Relaxed point defects in Sr4W3S7 (Fm-3m)

Each is one defect in a periodic cell, named by the atoms that it adds and removes. Nearby atoms may have rearranged, and its site needn't be the most stable one. Unless it was free, the lattice is the bulk crystal's, which may come from another functional.

One S vacancy (S55Sr32W24), relaxed in r2SCAN:
111
Lattice="0 13.9066 0 -13.9066 0 0 -13.9066 13.9066 13.9066" pbc="T T T"
W -6.955 5.085 0
W -5.094 6.944 -0.001
W -8.822 6.952 0
W -6.963 8.813 -0.001
S -9.626 0.091 0.091
S -13.816 4.281 0.091
S -1.871 1.799 1.799
S -8.791 5.115 1.838
S -5.122 5.111 1.838
S -8.796 8.785 1.838
S -5.128 8.778 1.827
S -12.107 12.036 1.799
S -1.897 12.01 1.805
W -13.915 13.898 1.807
W -6.956 6.951 1.864
Sr -8.819 2.024 2.024
Sr -4.928 1.958 1.958
Sr -15.869 4.954 1.993
Sr -11.882 5.087 2.024
Sr -2.011 8.924 1.958
Sr -11.948 8.978 1.958
Sr -8.952 11.944 1.993
Sr -4.982 11.896 1.958
S -13.913 6.975 2.605
S -6.932 13.9 2.605
S -6.949 6.957 4.346
S -13.816 13.998 4.281
Sr -15.846 11.967 4.888
Sr -8.924 4.983 4.983
Sr -4.97 4.97 4.97
Sr -18.871 8.942 4.974
Sr -8.937 8.936 4.97
Sr -11.913 11.944 4.954
Sr -15.869 15.9 4.954
S -15.738 5.112 5.112
S -12.069 5.115 5.115
W -13.907 6.952 5.085
S -15.742 8.786 5.112
S -12.069 8.785 5.111
S -8.795 12.075 5.112
S -5.121 12.071 5.112
W -6.955 13.906 5.085
S -8.791 15.745 5.115
S -5.122 15.744 5.111
Sr -11.882 15.931 5.087
W -15.769 6.949 6.949
W -13.907 8.813 6.944
S -13.911 11.298 6.905
W -6.958 12.044 6.949
W -19 13.906 6.944
S -16.515 13.902 6.905
S -18.252 6.951 6.951
W -12.043 6.951 6.951
S -9.561 6.957 6.957
S -6.956 9.561 6.951
S -11.301 13.9 6.975
W -8.822 13.906 6.952
W -6.956 15.77 6.951
S -13.913 16.512 6.975
S -20.856 18.252 6.957
W -13.907 18.991 6.952
S -15.737 8.781 8.781
S -12.079 8.778 8.778
S -19.032 12.076 8.781
S -8.794 12.071 8.786
W -20.869 13.906 8.813
S -19.035 15.734 8.778
S -8.796 15.744 8.785
S -15.742 19.019 8.786
S -12.069 19.017 8.785
W -13.907 20.85 8.813
Sr -22.84 8.942 8.942
Sr -18.883 8.93 8.93
Sr -15.906 11.907 8.89
Sr -11.949 11.896 8.924
Sr -15.917 15.864 8.924
Sr -18.871 18.88 8.942
Sr -8.937 18.876 8.936
Sr -11.948 15.865 8.978
S -13.935 13.878 9.526
S -20.862 20.858 9.561
S -20.908 13.902 11.298
S -13.911 20.812 11.298
Sr -18.923 11.907 11.907
Sr -22.859 15.9 11.944
Sr -18.889 15.864 11.896
Sr -25.82 18.861 11.944
Sr -15.906 22.796 11.907
Sr -11.949 22.831 11.896
Sr -22.925 11.967 11.967
S -15.766 12.047 12.047
S -12.101 12.01 12.01
W -13.941 13.872 12.007
S -15.804 15.712 12.01
S -12.107 15.706 12.036
Sr -15.846 18.794 11.967
W -20.864 20.856 12.044
S -22.701 19.018 12.075
S -19.028 19.019 12.071
S -22.701 22.692 12.071
S -19.032 22.687 12.076
W -26.006 13.898 13.898
S -18.287 13.878 13.878
W -15.806 13.872 13.872
W -13.915 15.713 13.898
S -20.839 16.512 13.9
S -16.515 20.812 13.902
S -25.208 20.881 13.9
S -13.935 23.432 13.878
S -20.908 25.205 13.902
W -13.941 25.913 13.872
